Relaxed point defects in Ca2SnO4 (Pbam)

Each is one defect in a periodic cell, named by the atoms that it adds and removes. Nearby atoms may have rearranged, and its site needn't be the most stable one. Unless it was free, the lattice is the bulk crystal's, which may come from another functional.

Bi in place of one Sn atom (BiCa64O128Sn31, charge +1), relaxed in r2SCAN:
224
Lattice="11.4883 -9.7152 0 11.4883 9.7152 0 0 -9.7152 13.0662" pbc="T T T"
O 9.92 -5.331 0.003
O 15.658 -5.336 0.003
O 7.308 -4.391 0.002
Ca 5.353 -3.098 -0.001
Ca 11.08 -3.084 0.002
Ca 16.819 -3.102 0
Ca 8.213 -1.754 0.001
Ca 13.956 -1.76 0.002
O 4.427 -0.461 0
O 10.18 -0.469 0.003
O 15.93 -0.472 0.002
O 7.046 0.471 0.002
O 12.796 0.469 0.003
O 18.549 0.46 -0.001
Ca 3.3 1.791 -0.001
Ca 9.02 1.76 0.001
Ca 14.764 1.753 0
Ca 6.157 3.101 0.001
Ca 11.896 3.083 0.002
Ca 17.624 3.098 0
O 15.669 4.39 0.001
O 7.318 5.336 0.003
O 13.056 5.331 0.002
Bi 11.487 -9.715 1.631
O 10.689 -7.801 1.634
O 7.837 -6.731 1.634
O 13.557 -6.738 1.634
Sn 8.611 -4.852 1.634
Sn 14.351 -4.86 1.634
O 3.651 -2.984 1.633
O 9.39 -2.981 1.634
O 15.135 -2.99 1.634
O 6.521 -1.87 1.633
O 12.268 -1.874 1.634
O 18.008 -1.884 1.633
Sn 5.74 0.004 1.634
Sn 11.488 0 1.633
Sn 17.237 -0.004 1.633
O 4.968 1.883 1.634
O 10.708 1.874 1.633
O 16.455 1.87 1.633
O 7.841 2.989 1.633
O 13.586 2.981 1.633
Sn 8.625 4.86 1.633
Sn 14.365 4.852 1.633
O 9.42 6.738 1.633
O 12.287 7.801 1.633
O 10.168 -10.18 3.279
O 12.809 -9.251 3.278
Ca 8.984 -7.926 3.291
Ca 14.788 -7.924 3.269
Ca 6.135 -6.617 3.267
Ca 11.895 -6.57 3.291
Ca 17.645 -6.614 3.267
O 4.18 -5.325 3.265
O 9.92 -5.33 3.266
O 15.658 -5.337 3.264
O 7.307 -4.391 3.266
O 13.047 -4.391 3.269
O 18.806 -4.379 3.264
Ca 5.353 -3.098 3.267
Ca 11.08 -3.084 3.265
Ca 16.819 -3.102 3.266
Ca 2.504 -1.789 3.29
Ca 8.213 -1.754 3.267
Ca 13.956 -1.76 3.266
Ca 19.677 -1.791 3.268
O 4.427 -0.46 3.267
O 10.18 -0.469 3.264
O 15.93 -0.472 3.265
O 7.047 0.472 3.265
O 12.796 0.469 3.264
O 18.549 0.46 3.267
Ca 9.02 1.76 3.265
Ca 14.763 1.753 3.266
Ca 11.896 3.084 3.264
O 9.929 4.391 3.269
O 13.056 5.33 3.264
Ca 11.081 6.571 3.291
O 12.265 -11.578 4.889
O 10.712 -7.852 4.889
O 16.455 -7.835 4.9
O 7.832 -6.728 4.903
O 13.574 -6.735 4.901
Sn 2.875 -4.863 4.902
Sn 8.612 -4.853 4.903
Sn 14.358 -4.858 4.905
Sn 20.106 -4.857 4.905
O 3.655 -2.987 4.903
O 9.393 -2.981 4.898
O 15.139 -2.987 4.898
O 20.89 -2.98 4.9
O 6.523 -1.871 4.898
O 12.268 -1.874 4.898
O 18.009 -1.88 4.899
Sn 5.742 0.003 4.902
Sn 11.488 0 4.892
Sn 17.234 -0.003 4.901
O 10.709 1.873 4.898
O 16.453 1.871 4.898
O 7.838 2.987 4.898
O 13.583 2.981 4.897
Sn 11.488 -9.715 4.958
Ca 11.086 -12.815 6.546
Ca 8.207 -11.482 6.537
Ca 13.963 -11.483 6.545
O 10.177 -10.184 6.544
O 15.922 -10.182 6.533
O 7.054 -9.248 6.533
O 12.8 -9.246 6.544
Ca 9.013 -7.947 6.545
Ca 14.769 -7.948 6.538
Ca 6.143 -6.62 6.535
Ca 11.891 -6.615 6.546
Ca 17.636 -6.618 6.535
O 4.178 -5.327 6.532
O 9.923 -5.329 6.53
O 15.665 -5.328 6.533
O 21.414 -5.323 6.535
O 1.565 -4.386 6.529
O 7.309 -4.388 6.532
O 13.051 -4.393 6.535
O 18.8 -4.387 6.533
Ca 5.345 -3.095 6.535
Ca 11.085 -3.096 6.526
Ca 16.829 -3.097 6.534
Ca 8.213 -1.759 6.532
Ca 13.959 -1.762 6.528
O 10.181 -0.469 6.527
O 15.926 -0.469 6.532
O 7.05 0.469 6.532
O 12.795 0.468 6.527
Ca 9.017 1.761 6.528
Ca 14.763 1.759 6.531
Ca 11.891 3.095 6.526
Sn 11.488 -0.001 8.145
O 9.397 -12.699 8.17
O 6.523 -11.589 8.167
O 12.267 -11.587 8.169
Sn 5.744 -9.715 8.167
Sn 11.488 -9.715 8.187
Sn 17.232 -9.715 8.167
O 4.964 -7.842 8.166
O 10.708 -7.843 8.169
O 16.453 -7.841 8.168
O 2.09 -6.732 8.163
O 7.837 -6.73 8.168
O 13.579 -6.731 8.17
O 19.326 -6.731 8.165
Sn 2.872 -4.859 8.164
Sn 8.616 -4.857 8.164
Sn 14.36 -4.859 8.169
Sn 20.104 -4.857 8.169
O 3.65 -2.985 8.168
O 9.398 -2.984 8.164
O 15.139 -2.985 8.165
O 6.523 -1.874 8.166
O 12.268 -1.873 8.165
O 10.709 1.871 8.165
Ca 11.891 -16.331 9.787
O 9.923 -15.045 9.804
O 13.051 -14.108 9.798
Ca 11.085 -12.811 9.807
Ca 8.213 -11.475 9.802
Ca 13.959 -11.477 9.806
O 4.433 -10.182 9.8
O 10.181 -10.184 9.806
O 15.926 -10.184 9.801
O 7.05 -9.246 9.801
O 12.795 -9.247 9.806
O 18.543 -9.249 9.8
Ca 9.017 -7.954 9.805
Ca 14.763 -7.956 9.801
Ca 3.281 -7.949 9.796
Ca 20.501 -7.948 9.788
Ca 6.148 -6.619 9.799
Ca 11.891 -6.62 9.807
Ca 17.632 -6.621 9.799
O 4.176 -5.328 9.8
O 9.925 -5.323 9.799
O 15.667 -5.328 9.801
O 7.311 -4.387 9.8
O 13.053 -4.386 9.804
O 18.798 -4.388 9.801
Ca 5.34 -3.097 9.798
Ca 11.085 -3.101 9.787
Ca 16.833 -3.095 9.798
Ca 8.207 -1.767 9.796
Ca 13.964 -1.769 9.788
O 10.177 -0.47 9.79
O 12.799 0.468 9.79
O 10.712 -17.568 11.444
Sn 8.613 -14.568 11.432
Sn 14.358 -14.574 11.428
O 9.393 -12.697 11.436
O 15.138 -12.702 11.435
O 6.523 -11.587 11.435
O 12.268 -11.589 11.436
O 18.009 -11.596 11.433
Sn 5.742 -9.712 11.432
Sn 11.488 -9.715 11.441
Sn 17.234 -9.719 11.432
O 4.967 -7.836 11.434
O 10.708 -7.842 11.435
O 16.453 -7.844 11.435
O 2.086 -6.736 11.432
O 7.838 -6.729 11.435
O 13.583 -6.734 11.436
O 19.321 -6.728 11.43
Sn 8.617 -4.858 11.428
Sn 14.364 -4.863 11.431
O 9.402 -2.981 11.433
O 15.144 -2.988 11.43
O 12.264 -1.863 11.444
Sn 11.487 -0.001 11.377
Ca 11.895 -16.286 13.042
Ca 2.504 -11.505 13.042
Ca 20.472 -7.927 13.043
Ca 11.081 -3.145 13.042
O 13.047 -14.106 13.064
Ca 19.676 -11.507 13.064
O 21.653 -10.18 13.054
O 1.322 -9.25 13.054
O 9.93 -5.325 13.064

Bi in place of one Sn atom (BiCa64O128Sn31, charge -1), relaxed in r2SCAN:
224
Lattice="11.4883 -9.7152 0 11.4883 9.7152 0 0 -9.7152 13.0662" pbc="T T T"
O 15.671 -5.325 0.002
O 13.056 -4.383 0.002
Ca 16.83 -3.095 0.002
Ca 13.956 -1.768 0.003
O 4.457 -0.481 0.004
O 10.181 -0.469 0.006
O 15.915 -0.471 -0.001
O 12.795 0.468 0.006
O 18.518 0.481 0.004
Ca 9.021 1.767 0.004
Ca 6.148 3.094 0.003
Ca 11.898 3.089 -0.001
Ca 17.635 3.094 -0.001
O 9.921 4.382 0.003
O 7.308 5.324 0.002
Bi 11.484 -9.718 1.633
O 10.613 -7.615 1.634
O 7.808 -6.714 1.633
O 13.576 -6.749 1.633
Sn 8.625 -4.863 1.633
Sn 14.358 -4.869 1.633
O 3.681 -3.002 1.633
O 9.396 -2.982 1.633
O 15.139 -2.991 1.633
O 20.891 -2.967 1.634
O 6.537 -1.875 1.633
O 12.267 -1.875 1.633
O 18.005 -1.873 1.634
Sn 5.748 -0.004 1.633
Sn 11.488 -0.001 1.633
Sn 17.229 0.003 1.634
O 4.972 1.873 1.633
O 10.71 1.874 1.634
O 16.439 1.874 1.634
O 7.838 2.99 1.633
O 13.582 2.981 1.633
Sn 8.619 4.868 1.634
Sn 14.353 4.862 1.633
O 12.366 7.611 1.633
Ca 9.023 -7.942 3.288
Ca 14.769 -7.95 3.282
Ca 6.147 -6.621 3.268
Ca 11.877 -6.594 3.28
Ca 17.636 -6.621 3.264
O 4.183 -5.335 3.27
O 9.92 -5.284 3.293
O 15.671 -5.325 3.265
O 7.306 -4.38 3.27
O 13.057 -4.383 3.264
O 18.796 -4.391 3.265
Ca 5.341 -3.095 3.268
Ca 11.079 -3.092 3.268
Ca 16.83 -3.095 3.264
Ca 2.466 -1.772 3.287
Ca 8.213 -1.764 3.268
Ca 13.955 -1.768 3.263
Ca 19.696 -1.766 3.283
O 4.457 -0.48 3.263
O 10.181 -0.469 3.261
O 15.915 -0.471 3.269
O 7.062 0.47 3.268
O 12.795 0.468 3.261
O 18.518 0.481 3.263
Ca 9.021 1.767 3.263
Ca 14.764 1.763 3.268
Ca 11.898 3.089 3.268
O 9.921 4.381 3.265
O 13.058 5.282 3.293
Ca 11.102 6.589 3.28
O 10.058 -10.153 3.498
O 12.91 -9.273 3.488
O 12.251 -11.615 4.938
O 4.959 -7.841 4.906
O 10.727 -7.813 4.941
O 16.46 -7.841 4.903
O 7.832 -6.721 4.911
O 13.588 -6.715 4.915
Sn 2.879 -4.871 4.904
Sn 14.364 -4.853 4.902
Sn 20.102 -4.863 4.902
Sn 8.61 -4.844 4.905
O 3.656 -2.994 4.91
O 9.389 -2.967 4.91
O 15.144 -2.981 4.898
O 20.878 -3.001 4.915
O 6.529 -1.874 4.906
O 12.268 -1.877 4.893
O 18.006 -1.874 4.904
Sn 5.746 -0.003 4.896
Sn 11.488 -0.001 4.887
Sn 17.231 0.002 4.897
O 10.708 1.875 4.893
O 7.834 2.98 4.898
O 13.588 2.967 4.91
Sn 11.487 -9.714 4.965
Ca 11.086 -12.821 6.548
Ca 8.221 -11.467 6.528
Ca 13.953 -11.479 6.54
O 15.93 -10.188 6.533
O 7.048 -9.243 6.533
Ca 9.024 -7.951 6.541
Ca 14.757 -7.963 6.527
Ca 6.148 -6.623 6.536
Ca 11.892 -6.607 6.549
Ca 17.632 -6.621 6.534
O 4.186 -5.329 6.539
O 9.92 -5.313 6.542
O 15.676 -5.317 6.534
O 21.409 -5.336 6.535
O 1.569 -4.401 6.541
O 7.303 -4.385 6.539
O 13.057 -4.379 6.535
O 18.79 -4.399 6.534
Ca 5.34 -3.092 6.536
Ca 11.082 -3.096 6.529
Ca 16.834 -3.095 6.535
Ca 8.214 -1.756 6.54
Ca 13.958 -1.766 6.529
O 10.179 -0.466 6.511
O 15.924 -0.469 6.534
O 7.053 0.468 6.534
O 12.797 0.464 6.511
Ca 9.019 1.765 6.529
Ca 14.763 1.755 6.539
Ca 11.894 3.095 6.529
O 10.178 -10.178 6.599
O 12.8 -9.253 6.597
O 12.268 -1.883 8.146
Sn 11.489 -0.001 8.135
O 10.71 1.881 8.146
O 9.389 -12.698 8.167
O 6.527 -11.588 8.162
O 12.268 -11.597 8.187
Sn 5.745 -9.715 8.166
Sn 11.489 -9.714 8.198
Sn 17.233 -9.715 8.167
O 4.962 -7.843 8.171
O 10.71 -7.832 8.188
O 16.451 -7.844 8.161
O 2.1 -6.733 8.165
O 7.834 -6.733 8.169
O 13.589 -6.733 8.167
O 19.322 -6.733 8.163
Sn 2.877 -4.858 8.17
Sn 8.612 -4.857 8.17
Sn 14.366 -4.859 8.163
Sn 20.1 -4.857 8.163
O 3.655 -2.983 8.169
O 9.389 -2.982 8.167
O 15.144 -2.983 8.164
O 6.527 -1.872 8.172
O 10.178 -0.463 9.734
O 12.799 0.461 9.736
Ca 11.892 -16.324 9.784
O 9.92 -15.029 9.791
O 13.057 -14.095 9.798
Ca 11.083 -12.811 9.804
Ca 8.214 -11.471 9.794
Ca 13.958 -11.481 9.804
O 4.441 -10.189 9.8
O 10.18 -10.18 9.822
O 15.924 -10.184 9.799
O 12.798 -9.25 9.822
O 7.053 -9.247 9.799
O 18.536 -9.243 9.8
Ca 3.268 -7.963 9.804
Ca 14.764 -7.96 9.793
Ca 20.513 -7.952 9.792
Ca 9.02 -7.95 9.804
Ca 6.143 -6.621 9.799
Ca 11.895 -6.619 9.804
Ca 17.637 -6.624 9.797
O 4.187 -5.317 9.799
O 9.92 -5.336 9.798
O 15.675 -5.33 9.794
O 7.302 -4.399 9.8
O 13.058 -4.402 9.791
O 18.792 -4.386 9.794
Ca 5.345 -3.095 9.798
Ca 11.086 -3.107 9.784
Ca 16.829 -3.092 9.797
Ca 8.221 -1.752 9.806
Ca 13.953 -1.765 9.793
O 10.727 -17.529 11.392
Sn 8.61 -14.561 11.429
Sn 14.364 -14.568 11.431
O 9.39 -12.683 11.423
O 15.143 -12.697 11.435
O 6.529 -11.59 11.427
O 12.269 -11.591 11.439
O 18.005 -11.59 11.43
Sn 5.746 -9.718 11.436
Sn 11.489 -9.715 11.446
Sn 17.231 -9.713 11.436
O 4.971 -7.842 11.43
O 10.709 -7.839 11.44
O 16.448 -7.842 11.427
O 2.1 -6.716 11.417
O 7.834 -6.735 11.435
O 13.588 -6.749 11.423
O 19.321 -6.722 11.422
Sn 8.614 -4.864 11.431
Sn 14.368 -4.872 11.429
O 9.39 -3.001 11.418
O 15.145 -2.995 11.422
O 12.251 -1.901 11.395
Sn 11.487 0 11.369
O 21.546 -10.154 12.835
O 1.422 -9.273 12.845
O 9.92 -15 13.04
Ca 2.466 -11.489 13.046
Ca 20.511 -7.943 13.045
O 13.058 -4.433 13.039
Ca 11.876 -16.31 13.053
O 7.306 -14.096 13.062
Ca 5.341 -12.811 13.065
Ca 11.08 -12.807 13.064
Ca 8.213 -11.479 13.065
Ca 19.696 -11.482 13.051
O 7.061 -9.245 13.064
Ca 3.281 -7.951 13.051
Ca 14.764 -7.953 13.065
O 15.672 -5.336 13.063
Ca 11.102 -3.126 13.052

Bi in place of one Sn atom (BiCa64O128Sn31, atomic moments summing to 0.8 μB), relaxed in r2SCAN:
224
Lattice="11.4883 -9.7152 0 11.4883 9.7152 0 0 -9.7152 13.0662" pbc="T T T"
O 15.663 -5.332 0.002
O 7.308 -4.389 0
O 13.05 -4.39 -0.001
Ca 5.349 -3.1 0
Ca 11.079 -3.089 0.001
Ca 16.823 -3.098 0.001
Ca 8.213 -1.76 0.001
Ca 13.954 -1.766 0.003
O 4.448 -0.471 0.002
O 10.18 -0.469 0.006
O 15.918 -0.472 0
O 7.057 0.471 -0.001
O 12.795 0.468 0.006
O 18.527 0.47 0.002
Ca 9.021 1.765 0.003
Ca 14.763 1.759 0
Ca 6.152 3.097 0.002
Ca 11.897 3.088 0.001
Ca 17.627 3.098 0.001
O 9.926 4.39 0
O 15.668 4.388 0
O 7.313 5.331 0.002
Bi 11.487 -9.716 1.634
O 10.647 -7.703 1.634
O 7.823 -6.727 1.634
O 13.564 -6.746 1.633
Sn 8.618 -4.861 1.633
Sn 14.354 -4.868 1.633
O 3.664 -2.989 1.633
O 9.393 -2.984 1.634
O 15.134 -2.993 1.633
O 6.53 -1.874 1.633
O 12.265 -1.875 1.633
O 18.005 -1.876 1.633
Sn 5.75 0.001 1.633
Sn 11.488 -0.001 1.633
Sn 17.226 -0.001 1.633
O 4.971 1.876 1.634
O 10.711 1.874 1.633
O 16.446 1.873 1.633
O 7.842 2.992 1.633
O 13.583 2.983 1.633
Sn 8.622 4.867 1.633
Sn 14.358 4.86 1.633
O 9.412 6.746 1.633
O 12.329 7.703 1.633
Ca 9 -7.94 3.294
Ca 14.779 -7.939 3.278
Ca 6.138 -6.616 3.266
Ca 11.889 -6.587 3.292
Ca 17.641 -6.618 3.266
O 4.179 -5.327 3.267
O 9.919 -5.311 3.28
O 15.663 -5.332 3.265
O 7.308 -4.388 3.267
O 13.05 -4.39 3.267
O 18.802 -4.383 3.265
Ca 5.349 -3.099 3.266
Ca 11.079 -3.09 3.266
Ca 16.824 -3.098 3.265
Ca 2.488 -1.774 3.293
Ca 8.213 -1.76 3.266
Ca 13.955 -1.766 3.264
Ca 19.686 -1.776 3.278
O 4.449 -0.471 3.265
O 10.18 -0.469 3.261
O 15.918 -0.472 3.267
O 7.058 0.471 3.267
O 12.795 0.468 3.261
O 18.527 0.471 3.265
Ca 9.022 1.765 3.264
Ca 14.763 1.759 3.266
Ca 11.897 3.089 3.266
O 9.926 4.39 3.267
O 13.056 5.31 3.279
Ca 11.088 6.586 3.292
O 10.112 -10.171 3.404
O 12.864 -9.258 3.402
O 12.26 -11.598 4.918
O 10.716 -7.831 4.919
O 16.459 -7.84 4.903
O 7.83 -6.725 4.906
O 13.582 -6.722 4.911
Sn 2.877 -4.866 4.904
Sn 14.361 -4.855 4.905
Sn 20.103 -4.86 4.905
Sn 8.61 -4.85 4.905
O 3.657 -2.99 4.906
O 9.392 -2.976 4.902
O 15.14 -2.984 4.899
O 20.882 -2.993 4.911
O 6.527 -1.874 4.901
O 12.267 -1.876 4.893
O 18.006 -1.876 4.903
Sn 5.748 0 4.9
Sn 11.488 -0.001 4.888
Sn 17.228 0 4.9
O 10.709 1.874 4.893
O 16.449 1.874 4.901
O 7.836 2.984 4.898
O 13.584 2.976 4.902
Sn 11.488 -9.715 4.964
Ca 11.087 -12.814 6.548
Ca 8.215 -11.473 6.533
Ca 13.956 -11.48 6.544
O 15.927 -10.185 6.531
O 7.049 -9.245 6.531
Ca 14.761 -7.957 6.533
Ca 9.02 -7.949 6.544
Ca 6.145 -6.621 6.535
Ca 11.889 -6.614 6.549
Ca 17.634 -6.62 6.535
O 4.182 -5.328 6.535
O 9.92 -5.321 6.535
O 15.67 -5.323 6.535
O 21.411 -5.329 6.536
O 1.566 -4.394 6.535
O 7.305 -4.387 6.536
O 13.054 -4.387 6.536
O 18.795 -4.393 6.535
Ca 5.342 -3.094 6.534
Ca 11.084 -3.097 6.527
Ca 16.831 -3.095 6.535
Ca 8.213 -1.758 6.535
Ca 13.958 -1.764 6.527
O 10.18 -0.468 6.515
O 15.923 -0.469 6.535
O 7.053 0.468 6.535
O 12.796 0.466 6.515
Ca 9.019 1.763 6.527
Ca 14.763 1.758 6.534
Ca 11.892 3.095 6.527
O 10.18 -10.18 6.577
O 12.797 -9.25 6.577
Sn 11.488 -0.002 8.137
O 9.393 -12.698 8.17
O 6.525 -11.588 8.165
O 12.268 -11.591 8.182
Sn 5.744 -9.715 8.166
Sn 11.488 -9.714 8.196
Sn 17.232 -9.716 8.167
O 4.963 -7.843 8.168
O 10.708 -7.838 8.182
O 16.451 -7.843 8.165
O 2.094 -6.733 8.163
O 7.835 -6.731 8.169
O 13.583 -6.732 8.17
O 19.324 -6.731 8.164
Sn 2.873 -4.859 8.166
Sn 8.614 -4.857 8.166
Sn 14.362 -4.859 8.167
Sn 20.103 -4.857 8.167
O 3.652 -2.984 8.168
O 9.393 -2.983 8.163
O 15.141 -2.985 8.164
O 6.525 -1.873 8.168
O 12.268 -1.878 8.151
O 10.708 1.875 8.151
Ca 11.889 -16.331 9.785
O 9.921 -15.037 9.798
O 13.053 -14.102 9.797
Ca 11.084 -12.811 9.806
Ca 8.213 -11.474 9.799
Ca 13.957 -11.479 9.806
O 4.438 -10.186 9.801
O 10.18 -10.182 9.818
O 15.923 -10.184 9.798
O 7.053 -9.247 9.798
O 12.796 -9.248 9.818
O 18.538 -9.246 9.801
Ca 3.272 -7.958 9.8
Ca 9.018 -7.952 9.806
Ca 14.763 -7.957 9.798
Ca 20.508 -7.951 9.788
Ca 6.145 -6.621 9.798
Ca 11.892 -6.619 9.806
Ca 17.633 -6.622 9.799
O 4.181 -5.323 9.798
O 9.922 -5.329 9.797
O 15.671 -5.329 9.797
O 7.306 -4.392 9.798
O 13.055 -4.394 9.798
O 18.794 -4.387 9.797
Ca 5.342 -3.095 9.798
Ca 11.087 -3.101 9.784
Ca 16.831 -3.095 9.798
Ca 8.215 -1.758 9.8
Ca 13.957 -1.766 9.789
O 10.179 -0.466 9.756
O 12.797 0.464 9.756
O 10.716 -17.547 11.414
Sn 8.611 -14.565 11.429
Sn 14.361 -14.571 11.428
O 9.392 -12.692 11.431
O 15.14 -12.7 11.434
O 6.527 -11.59 11.432
O 12.267 -11.59 11.439
O 18.005 -11.591 11.43
Sn 5.748 -9.715 11.433
Sn 11.488 -9.715 11.445
Sn 17.228 -9.716 11.433
O 4.97 -7.84 11.43
O 10.709 -7.84 11.439
O 16.449 -7.842 11.432
O 2.094 -6.723 11.422
O 7.836 -6.732 11.434
O 13.584 -6.74 11.431
O 19.319 -6.726 11.427
Sn 8.615 -4.861 11.428
Sn 14.366 -4.866 11.429
O 9.394 -2.993 11.422
O 15.146 -2.991 11.427
O 12.26 -1.885 11.415
Sn 11.488 -0.001 11.368
O 21.6 -10.171 12.93
O 1.375 -9.259 12.93
Ca 11.888 -16.302 13.041
Ca 2.488 -11.491 13.039
Ca 20.488 -7.941 13.039
Ca 11.088 -3.13 13.041
O 9.92 -15.026 13.054
Ca 19.686 -11.492 13.055
Ca 3.29 -7.94 13.055
O 13.056 -4.405 13.053

As in place of one O atom (AsCa24O47Sn12, charge -1), loosely relaxed in r2SCAN:
84
Lattice="5.7442 -9.7152 0 5.7442 9.7152 0 5.7442 0 9.7996" pbc="T T T"
Sn 5.748 -0.023 1.605
O 5.035 1.888 1.636
O 7.856 2.961 1.643
O 7.836 -6.607 1.669
Sn 8.579 -4.754 1.669
O 3.67 -3.033 1.663
O 9.376 -2.921 1.658
O 6.554 -1.897 1.668
Sn 11.442 -0.05 1.692
O 10.645 1.879 1.69
Sn 8.651 4.814 1.653
O 6.44 7.71 1.702
O 4.426 -0.474 3.231
O 7.043 0.454 3.238
Ca 3.239 1.723 3.192
Ca 8.179 7.972 3.232
Ca 6.128 -6.651 3.275
O 9.923 -5.288 3.268
O 7.291 -4.35 3.308
Ca 5.331 -3.088 3.272
Ca 11.073 -3.139 3.303
Ca 8.2 -1.749 3.299
O 10.152 -0.462 3.308
Ca 9 1.743 3.304
Ca 6.139 3.097 3.272
O 9.936 4.376 3.292
O 7.309 5.278 3.26
O 12.766 0.463 3.387
Sn 5.724 -0.002 4.849
O 4.928 1.871 4.847
O 7.831 -6.739 4.876
Sn 8.606 -4.863 4.902
O 9.364 -2.978 4.928
O 6.497 -1.884 4.895
O 12.241 -1.884 4.9
Sn 11.468 -0.002 4.946
O 10.672 1.872 4.949
O 7.831 2.976 4.919
Sn 8.605 4.853 4.893
O 9.364 6.737 4.867
O 7.021 0.463 6.409
Ca 9 -7.972 6.491
O 9.937 -5.34 6.503
O 7.309 -4.437 6.534
Ca 11.076 -3.089 6.523
Ca 13.945 -1.749 6.495
O 4.41 -0.462 6.488
Ca 6.129 3.065 6.519
Ca 11.883 3.097 6.524
O 9.922 4.427 6.527
O 7.291 5.365 6.487
Ca 11.073 6.577 6.492
Ca 8.18 -1.744 6.562
O 10.171 -0.474 6.564
O 12.788 0.454 6.557
Ca 8.984 1.723 6.602
O 10.646 -7.836 8.105
Sn 8.652 -4.902 8.142
O 9.415 -3.033 8.132
O 6.442 -2.005 8.094
O 12.299 -1.897 8.127
Sn 5.7 -0.05 8.105
O 7.837 3.108 8.126
Sn 8.578 4.961 8.125
O 9.377 6.793 8.137
Sn 11.493 -0.023 8.19
O 10.78 1.887 8.159
O 13.601 2.96 8.151
Ca 11.9 -6.608 9.798
O 9.935 -5.332 9.797
O 13.057 -4.333 9.797
Ca 11.103 -3.05 9.797
Ca 8.194 -2.06 9.797
Ca 13.934 -1.738 9.797
O 10.346 -0.672 9.797
O 15.847 -0.488 9.798
As 7.441 0.512 9.798
O 12.826 0.478 9.797
Ca 14.813 1.712 9.797
Ca 9.286 2.291 9.797
Ca 12.028 3.117 9.797
O 9.95 4.494 9.797
O 13.083 5.303 9.797
Ca 11.045 6.637 9.797

As in place of one O atom (AsCa24O47Sn12, charge +1), loosely relaxed in r2SCAN:
84
Lattice="5.7442 -9.7152 0 5.7442 9.7152 0 5.7442 0 9.7996" pbc="T T T"
O 7.308 -4.432 0.036
Ca 5.365 -3.062 0.004
Ca 2.555 -1.912 0.027
O 7.097 0.455 0.009
Ca 9.024 1.737 -0.001
O 4.184 4.438 0.032
Ca 5.35 6.672 0.001
As 1.721 0.748 0.51
O 7.671 -7.194 1.388
Sn 8.62 -4.761 1.606
O 9.397 -2.915 1.643
Sn 5.749 -0.022 1.615
O 5.043 1.886 1.619
O 7.841 2.996 1.633
O 3.667 -3 1.669
O 6.541 -1.902 1.652
O 10.562 1.852 1.684
Sn 8.634 4.851 1.655
O 6.448 7.778 1.68
Sn 11.284 -0.086 1.807
O 7.265 -4.54 3.149
Ca 6.099 -6.734 3.246
O 9.848 -5.395 3.16
O 4.429 -0.476 3.247
Ca 3.258 1.659 3.201
Ca 5.328 -3.125 3.273
Ca 11.084 -3.149 3.298
Ca 8.174 -1.748 3.286
O 7.034 0.455 3.257
Ca 8.959 1.77 3.319
Ca 6.134 3.082 3.257
O 9.928 4.379 3.283
O 7.299 5.301 3.267
Ca 8.172 7.984 3.265
O 10.077 -0.485 3.393
O 12.715 0.456 3.448
O 7.824 -6.757 4.849
Sn 8.59 -4.9 4.871
O 9.348 -3.035 4.861
O 6.509 -1.887 4.905
O 12.221 -1.905 4.914
Sn 5.727 -0.006 4.87
O 4.932 1.864 4.863
O 10.671 1.869 4.943
O 7.825 2.998 4.917
Sn 8.615 4.866 4.89
O 9.389 6.741 4.893
Sn 11.472 -0.008 5.001
Ca 8.991 -7.959 6.491
O 9.921 -5.333 6.484
O 7.299 -4.381 6.509
Ca 11.071 -3.102 6.523
Ca 8.214 -1.751 6.532
Ca 13.945 -1.766 6.511
O 4.44 -0.476 6.531
O 7.026 0.493 6.483
Ca 6.139 3.091 6.486
Ca 11.887 3.144 6.489
O 9.928 4.44 6.539
O 7.294 5.353 6.514
Ca 11.08 6.657 6.54
O 10.177 -0.482 6.589
O 12.831 0.414 6.571
Ca 9.007 1.745 6.554
O 10.66 -7.794 8.122
Sn 8.634 -4.855 8.129
O 9.408 -2.994 8.141
Sn 5.709 0.063 8.117
O 10.86 1.888 8.082
O 13.607 2.999 8.137
O 7.847 3.056 8.135
Sn 8.59 4.925 8.111
O 12.307 -1.924 8.157
O 6.579 -1.766 8.238
Sn 11.54 -0.031 8.184
O 9.4 6.761 8.181
Ca 11.798 -6.506 9.704
Ca 9.423 2.195 9.667
O 9.909 -5.28 9.791
Ca 13.957 -1.712 9.795
O 10.308 -0.583 9.768
O 15.918 -0.466 9.787
Ca 12.05 3.169 9.787
O 13.074 5.358 9.784
